Relaxed structures: Fe3NiSi4

In Fe3NiSi4, every Fe atom was replaced by Cr, Mn or Ru. Each began in the structure of Fe3NiSi4, and the atoms and the lattice relaxed within its symmetry.

Ru3NiSi4 (R3), held on the lattice of Fe3NiSi4, relaxed in PBEsol (VASP):
{"group": "R3", "cell": {"a": 6.229, "c": 7.714}, "sites": [["Ni", "3a", 0, 0, 0.5312], ["Ru", "9b", 0.0251, 0.7546, 0.9975], ["Si", "3a", 0, 0, 0.2268], ["Si", "9b", 0.0987, 0.3894, 0.4339]]}
